Relaxed point defects in LaSrCuS3 (Pnma)

Each is one defect in a periodic cell, named by the atoms that it adds and removes. Nearby atoms may have rearranged, and its site needn't be the most stable one. Unless it was free, the lattice is the bulk crystal's, which may come from another functional.

One S vacancy (Cu16La16S47Sr16), relaxed in r2SCAN:
95
Lattice="8.1966 -8.2201 0 8.1966 8.2201 0 16.3933 0 15.8983" pbc="T T T"
La 10.29 -3.081 0.662
La 2.088 1.028 0.711
La 10.296 1.028 0.662
La 10.29 5.136 0.662
S 7.164 -3.076 1.024
S 7.146 1.028 1.046
S 15.375 1.028 1.046
S 7.164 5.131 1.024
S 12.251 -5.136 1.566
S 4.055 -1.029 1.566
S 12.252 -1.024 1.556
S 12.252 3.079 1.556
Cu 13.305 -3.074 2.124
Cu 13.309 1.028 2.13
Cu 13.305 5.129 2.124
Cu 5.097 1.028 2.17
Sr 7.448 -1.023 3.425
Sr 7.448 3.078 3.425
S 9.65 -3.068 3.504
Sr 15.679 -1.016 3.45
S 9.654 1.028 3.501
Sr 15.679 3.071 3.45
S 9.65 5.123 3.504
S 17.868 1.028 3.593
S 13.758 -3.079 4.433
S 13.758 1.028 4.442
S 13.758 5.134 4.433
S 13.702 -7.193 4.509
Sr 11.54 -5.123 4.519
Sr 11.565 -1.028 4.521
Sr 19.737 -1.042 4.519
Sr 11.565 3.083 4.521
Cu 9.212 -3.09 5.822
Cu 17.408 -3.075 5.822
Cu 9.252 1.028 5.806
Cu 17.912 1.028 6.231
S 16.393 -5.131 6.375
S 16.358 -1.051 6.397
S 8.196 -1.034 6.375
S 16.358 3.106 6.397
S 11.273 -3.094 6.918
S 19.47 -3.071 6.918
S 11.285 1.028 6.927
La 14.389 -3.089 7.272
La 14.441 1.028 7.268
La 22.75 1.028 7.283
La 14.389 5.144 7.272
La 18.419 -5.128 8.616
La 10.222 -1.037 8.616
La 18.35 -1.013 8.574
La 18.35 3.068 8.574
S 21.47 -0.947 8.896
S 21.47 3.002 8.896
S 13.325 -1.031 8.965
S 13.325 3.086 8.965
S 16.413 -3.096 9.501
S 16.412 1.028 9.533
S 24.659 1.028 9.513
S 16.413 5.151 9.501
Cu 23.537 -1.004 10.039
Cu 23.537 3.06 10.039
Cu 15.372 -1.037 10.081
Cu 15.372 3.092 10.081
Sr 21.216 -3.078 11.364
S 19.023 -1.031 11.449
Sr 13.038 1.028 11.37
Sr 21.197 1.028 11.365
S 19.023 3.086 11.449
Sr 21.216 5.133 11.364
S 19.033 -5.14 11.459
S 19.033 7.195 11.459
S 23.125 -5.129 12.391
S 14.928 -1.036 12.391
S 23.118 -1.021 12.357
S 23.118 3.076 12.357
Sr 17.121 -3.084 12.464
Sr 25.318 -3.081 12.464
Sr 17.127 1.028 12.48
Sr 25.321 1.028 12.474
Cu 19.481 -5.139 13.772
Cu 19.475 -1.028 13.764
Cu 27.678 -1.026 13.772
Cu 19.475 3.083 13.764
S 20.531 -3.082 14.334
S 20.527 1.028 14.343
S 28.732 1.028 14.338
S 20.531 5.137 14.334
S 25.619 -5.143 14.878
S 17.423 -1.022 14.878
S 25.61 -1.022 14.861
S 25.61 3.078 14.861
La 22.497 -5.137 15.238
La 22.48 -1.026 15.225
La 30.694 -1.028 15.238
La 22.48 3.081 15.225
